Relaxed structures: I4/mcm Ta2B(001) on P-6m2 WC(10-10)

1 cell of Ta2B(001) on 4 of WC(10-10), with [100] along [0001]; the film is strained by +0.7% and −1.8% in the plane and +0.5% along its normal. The learned potential PET-MAD placed the film on the substrate, for up to three pairs of terminations. DFT then relaxed up to 6 Å on each side of the interface, with the rest of the substrate held and the rest of the film rigid, and the same atoms of each slab alone.

The interface (10 B, 20 C, 20 Ta and 20 W atoms), relaxed in r2SCAN+rVV10:
70
Lattice="5.6658 0 0 0 5.8098 0 0 0 38.4" pbc="T T F"
W 2.83 0 7.664
W 5.663 0 7.664
W 2.83 2.905 7.664
W 5.663 2.905 7.664
C 1.413 1.452 8.39
C 4.246 1.452 8.39
C 1.413 4.357 8.39
C 4.246 4.357 8.39
W 2.831 1.453 10.095
W 5.664 1.453 10.095
W 2.831 4.357 10.095
W 5.664 4.357 10.095
C 1.411 0 10.951
C 4.244 0 10.951
C 1.411 2.905 10.951
C 4.244 2.905 10.951
W 0 0 12.625
W 2.833 0 12.625
W 0 2.905 12.625
W 2.833 2.905 12.625
C 1.416 1.453 13.464
C 4.249 1.453 13.464
C 1.416 4.357 13.464
C 4.249 4.357 13.464
W 2.831 1.449 15.142
W 5.664 1.455 15.142
W 0.001 4.36 15.142
W 2.834 4.354 15.142
C 1.416 0 15.982
C 4.249 0 15.985
C 1.417 2.905 15.985
C 4.249 2.905 15.982
W 0 0.024 17.659
W 0 2.928 17.659
W 2.833 2.88 17.659
W 2.833 5.785 17.659
C 4.184 1.429 18.509
C 1.351 1.475 18.509
C 1.482 4.333 18.509
C 4.315 4.38 18.509
Ta 2.573 1.145 20.266
Ta 5.406 1.76 20.266
Ta 3.094 4.05 20.266
Ta 0.261 4.665 20.265
B 4.25 0 21.557
B 1.417 2.905 21.558
Ta 0.485 0.961 22.784
Ta 3.319 1.944 22.784
Ta 5.182 3.866 22.785
Ta 2.35 4.849 22.784
B 4.25 0 24.004
B 1.417 2.905 24
Ta 2.354 0.965 25.211
Ta 5.187 1.941 25.211
Ta 3.313 3.869 25.212
Ta 0.481 4.845 25.212
B 1.417 2.904 26.383
B 4.25 5.809 26.381
Ta 0.466 0.981 27.639
Ta 3.301 1.925 27.64
Ta 5.2 3.885 27.639
Ta 2.367 4.83 27.639
B 4.252 0.001 28.892
B 1.418 2.904 28.89
Ta 2.375 0.995 30.09
Ta 5.206 1.913 30.09
Ta 3.297 3.898 30.087
Ta 0.465 4.821 30.087
B 1.419 2.906 30.729
B 4.253 5.808 30.732

The strained slab of I4/mcm Ta2B(001) alone (10 B and 20 Ta atoms), relaxed in r2SCAN+rVV10:
30
Lattice="5.6658 0 0 0 5.8098 0 0 0 24" pbc="T T F"
Ta 2.359 0.949 6.821
Ta 5.188 1.952 6.821
Ta 3.315 3.858 6.821
Ta 0.478 4.861 6.821
B 1.419 2.905 7.949
B 4.252 0 7.96
Ta 0.469 0.981 9.229
Ta 3.299 1.926 9.229
Ta 5.204 3.883 9.229
Ta 2.369 4.829 9.229
B 4.252 0 10.42
B 1.419 2.905 10.429
Ta 2.352 0.957 11.658
Ta 5.184 1.947 11.658
Ta 3.319 3.863 11.658
Ta 0.485 4.853 11.658
B 1.419 2.904 12.836
B 4.251 5.809 12.834
Ta 0.467 0.982 14.092
Ta 3.302 1.925 14.092
Ta 5.201 3.885 14.092
Ta 2.369 4.83 14.091
B 4.253 0.001 15.345
B 1.419 2.904 15.343
Ta 2.377 0.995 16.543
Ta 5.207 1.913 16.543
Ta 3.299 3.898 16.54
Ta 0.466 4.821 16.54
B 1.42 2.906 17.182
B 4.254 5.808 17.185

The interface (10 B, 20 C, 20 Ta and 20 W atoms), relaxed in r2SCAN+rVV10:
70
Lattice="5.6658 0 0 0 5.8098 0 0 0 38.4" pbc="T T F"
W 2.83 0 7.665
W 5.663 0 7.665
W 2.83 2.905 7.665
W 5.663 2.905 7.665
C 1.413 1.452 8.391
C 4.246 1.452 8.391
C 1.413 4.357 8.391
C 4.246 4.357 8.391
W 2.831 1.453 10.096
W 5.664 1.453 10.096
W 2.831 4.357 10.096
W 5.664 4.357 10.096
C 1.411 0 10.952
C 4.244 0 10.952
C 1.411 2.905 10.952
C 4.244 2.905 10.952
W 0 0 12.626
W 2.833 0 12.626
W 0 2.905 12.626
W 2.833 2.905 12.626
C 1.416 1.453 13.464
C 4.249 1.453 13.464
C 1.416 4.357 13.464
C 4.249 4.357 13.464
W 0 1.452 15.142
W 2.833 1.452 15.146
W 0 4.357 15.128
W 2.833 4.357 15.144
C 1.42 0.003 15.973
C 1.411 2.915 15.976
C 4.246 2.902 15.973
C 4.255 5.8 15.976
W 5.659 2.929 17.623
W 0.007 5.785 17.623
W 2.828 2.914 17.663
W 2.838 5.801 17.663
C 4.278 1.385 18.522
C 1.388 1.52 18.523
C 4.225 4.289 18.504
C 1.441 4.425 18.505
B 0 1.452 19.455
Ta 1.817 0.28 20.328
Ta 3.849 2.624 20.328
Ta 1.111 3.326 20.323
Ta 4.555 5.387 20.323
B 0 1.452 21.382
B 2.833 4.357 21.718
Ta 3.811 0.532 22.8
Ta 1.855 2.371 22.8
Ta 4.764 3.354 22.806
Ta 0.902 5.359 22.806
B 2.833 4.356 23.86
B 0 1.451 24.155
Ta 1.893 0.477 25.233
Ta 3.773 2.426 25.233
Ta 0.941 3.382 25.231
Ta 4.725 5.33 25.232
B 0.001 1.45 26.371
B 2.834 4.355 26.499
Ta 3.801 0.477 27.681
Ta 1.867 2.428 27.682
Ta 4.723 3.358 27.684
Ta 0.944 5.354 27.684
B 2.835 4.356 28.835
B 0.004 1.452 28.969
Ta 1.896 0.456 30.108
Ta 3.774 2.45 30.108
Ta 0.975 3.387 30.114
Ta 4.697 5.325 30.111
B 0.003 1.45 30.747

The strained slab of I4/mcm Ta2B(001) alone (10 B and 20 Ta atoms), relaxed in r2SCAN+rVV10:
30
Lattice="5.6658 0 0 0 5.8098 0 0 0 25.6" pbc="T T F"
B 5.664 1.448 7.268
Ta 1.899 0.441 7.944
Ta 3.764 2.455 7.944
Ta 0.974 3.393 7.948
Ta 4.688 5.312 7.947
B 5.664 1.448 9.057
B 2.831 4.353 9.294
Ta 3.804 0.509 10.382
Ta 1.859 2.386 10.382
Ta 4.753 3.351 10.377
Ta 0.909 5.354 10.377
B 2.831 4.353 11.425
B 5.664 1.448 11.696
Ta 1.891 0.473 12.805
Ta 3.772 2.423 12.805
Ta 0.939 3.378 12.803
Ta 4.723 5.327 12.804
B 5.665 1.446 13.943
B 2.833 4.351 14.071
Ta 3.799 0.473 15.254
Ta 1.866 2.425 15.254
Ta 4.722 3.354 15.256
Ta 0.942 5.35 15.256
B 2.833 4.352 16.407
B 0.002 1.448 16.541
Ta 1.894 0.452 17.68
Ta 3.773 2.446 17.68
Ta 0.973 3.383 17.686
Ta 4.696 5.322 17.683
B 0.002 1.446 18.319

The interface (10 B, 20 C, 20 Ta and 20 W atoms), relaxed in r2SCAN+rVV10:
70
Lattice="5.6658 0 0 0 5.8098 0 0 0 35.84" pbc="T T F"
W 2.83 0 6.687
W 5.663 0 6.687
W 2.83 2.905 6.687
W 5.663 2.905 6.687
C 1.413 1.452 7.413
C 4.246 1.452 7.413
C 1.413 4.357 7.413
C 4.246 4.357 7.413
W 2.831 1.453 9.118
W 5.664 1.453 9.118
W 2.831 4.357 9.118
W 5.664 4.357 9.118
C 1.411 0 9.974
C 4.244 0 9.974
C 1.411 2.905 9.974
C 4.244 2.905 9.974
W 0 0 11.648
W 2.833 0 11.648
W 0 2.905 11.648
W 2.833 2.905 11.648
C 1.416 1.453 12.486
C 4.249 1.453 12.486
C 1.416 4.357 12.486
C 4.249 4.357 12.486
W 0 1.453 14.167
W 2.833 1.453 14.15
W 0 4.357 14.154
W 2.833 4.357 14.167
C 4.246 0.007 14.994
C 1.419 2.898 14.994
C 4.254 2.909 14.994
C 1.412 5.805 14.994
W 2.831 0.018 16.647
W 2.835 2.888 16.647
W 0.001 2.915 16.654
W 5.664 5.8 16.654
C 1.394 1.397 17.546
C 4.272 1.508 17.546
C 1.433 4.303 17.527
C 4.232 4.411 17.526
B 2.833 4.358 18.406
B 0 1.453 18.475
Ta 3.847 0.378 19.417
Ta 1.819 2.529 19.417
Ta 4.624 3.312 19.42
Ta 1.042 5.405 19.42
B 0 1.453 20.565
B 2.833 4.358 20.769
Ta 1.873 0.503 21.876
Ta 3.793 2.404 21.876
Ta 0.926 3.372 21.878
Ta 4.74 5.344 21.878
B 2.833 4.358 23.034
B 0 1.453 23.154
Ta 3.774 0.479 24.323
Ta 1.892 2.427 24.324
Ta 4.726 3.384 24.325
Ta 0.941 5.333 24.325
B 0.001 1.452 25.532
B 2.834 4.357 25.535
Ta 1.873 0.463 26.771
Ta 3.795 2.444 26.771
Ta 0.961 3.367 26.77
Ta 4.706 5.351 26.771
B 0.002 1.451 28.014
B 2.836 4.356 28.004
Ta 3.783 0.487 29.157
Ta 1.885 2.421 29.155
Ta 4.712 3.401 29.158
Ta 0.959 5.314 29.157

The strained slab of I4/mcm Ta2B(001) alone (10 B and 20 Ta atoms), relaxed in r2SCAN+rVV10:
30
Lattice="5.6658 0 0 0 5.8098 0 0 0 24" pbc="T T F"
B 5.665 1.456 6.825
B 2.832 4.361 6.824
Ta 3.773 0.48 7.49
Ta 1.891 2.432 7.49
Ta 4.723 3.385 7.49
Ta 0.941 5.336 7.49
B 5.665 1.456 8.683
B 2.832 4.361 8.684
Ta 1.891 0.49 9.928
Ta 3.772 2.422 9.928
Ta 0.939 3.395 9.928
Ta 4.725 5.327 9.928
B 5.665 1.456 11.155
B 2.832 4.361 11.153
Ta 3.773 0.481 12.354
Ta 1.891 2.43 12.354
Ta 4.724 3.387 12.355
Ta 0.939 5.336 12.355
B 0 1.454 13.562
B 2.833 4.359 13.565
Ta 1.871 0.465 14.801
Ta 3.794 2.447 14.801
Ta 0.96 3.369 14.8
Ta 4.705 5.354 14.801
B 0.001 1.454 16.044
B 2.835 4.359 16.034
Ta 3.782 0.489 17.188
Ta 1.883 2.423 17.185
Ta 4.71 3.403 17.188
Ta 0.958 5.317 17.188
